Relaxed point defects in Zr3GeO8 (P-43m)

Each is one defect in a periodic cell, named by the atoms that it adds and removes. Nearby atoms may have rearranged, and its site needn't be the most stable one. Unless it was free, the lattice is the bulk crystal's, which may come from another functional.

One O vacancy (Ge8O63Zr24), relaxed in r2SCAN:
95
Lattice="10.1326 0 0 0 10.1326 0 0 0 10.1326" pbc="T T T"
Zr 7.636 7.636 0.01
Ge 0.186 0.186 0.186
O 6.074 1.033 1.033
O 4.029 4.029 1.003
O 9.093 4.049 1.041
O 1.033 6.074 1.033
O 6.089 6.089 1.046
O 4.049 9.093 1.041
O 9.12 9.12 1.044
O 3.463 1.491 1.491
O 8.607 1.549 1.549
O 1.491 3.463 1.491
O 6.581 3.534 1.524
O 3.534 6.581 1.524
O 8.604 6.594 1.534
O 1.549 8.607 1.549
O 6.594 8.604 1.534
Zr 5.055 2.515 2.515
Zr 2.515 5.055 2.515
Zr 7.575 5.074 2.526
Zr 5.074 7.575 2.526
Zr 10.119 7.613 2.525
Zr 7.613 10.119 2.525
Zr 10.078 2.581 2.581
Zr 2.581 10.078 2.581
O 1.491 1.491 3.463
O 6.581 1.524 3.534
O 3.509 3.509 3.509
O 1.524 6.581 3.534
O 8.579 3.565 3.565
O 6.589 6.589 3.555
O 3.565 8.579 3.565
O 8.617 8.617 3.567
O 4.029 1.003 4.029
O 9.093 1.041 4.049
O 1.003 4.029 4.029
O 6.07 4.026 4.026
O 4.026 6.07 4.026
O 9.102 6.105 4.043
O 1.041 9.093 4.049
O 6.105 9.102 4.043
Zr 2.515 2.515 5.055
Zr 7.575 2.526 5.074
Ge 5.065 5.065 5.065
Ge 10.122 5.075 5.075
Zr 2.526 7.575 5.074
Zr 7.606 7.606 5.084
Ge 5.075 10.122 5.075
Ge 10.131 10.131 5.059
O 1.033 1.033 6.074
O 6.089 1.046 6.089
O 4.026 4.026 6.07
O 9.102 4.043 6.105
O 1.046 6.089 6.089
O 6.097 6.097 6.097
O 4.043 9.102 6.105
O 9.115 9.115 6.109
O 3.534 1.524 6.581
O 8.604 1.534 6.594
O 1.524 3.534 6.581
O 6.589 3.555 6.589
O 3.555 6.589 6.589
O 8.622 6.601 6.601
O 1.534 8.604 6.594
O 6.601 8.622 6.601
Zr 7.636 0.01 7.636
Zr 5.074 2.526 7.575
Zr 10.119 2.525 7.613
Zr 2.526 5.074 7.575
Zr 7.606 5.084 7.606
Zr 0.01 7.636 7.636
Zr 5.084 7.606 7.606
Zr 2.525 10.119 7.613
O 1.549 1.549 8.607
O 6.594 1.534 8.604
O 3.565 3.565 8.579
O 8.617 3.567 8.617
O 1.534 6.594 8.604
O 6.601 6.601 8.622
O 3.567 8.617 8.617
O 8.602 8.602 8.602
O 4.049 1.041 9.093
O 9.12 1.044 9.12
O 1.041 4.049 9.093
O 6.105 4.043 9.102
O 4.043 6.105 9.102
O 9.115 6.109 9.115
O 1.044 9.12 9.12
O 6.109 9.115 9.115
Zr 7.613 2.525 10.119
Zr 2.581 2.581 10.078
Ge 5.075 5.075 10.122
Ge 10.131 5.059 10.131
Zr 2.525 7.613 10.119
Ge 5.059 10.131 10.131
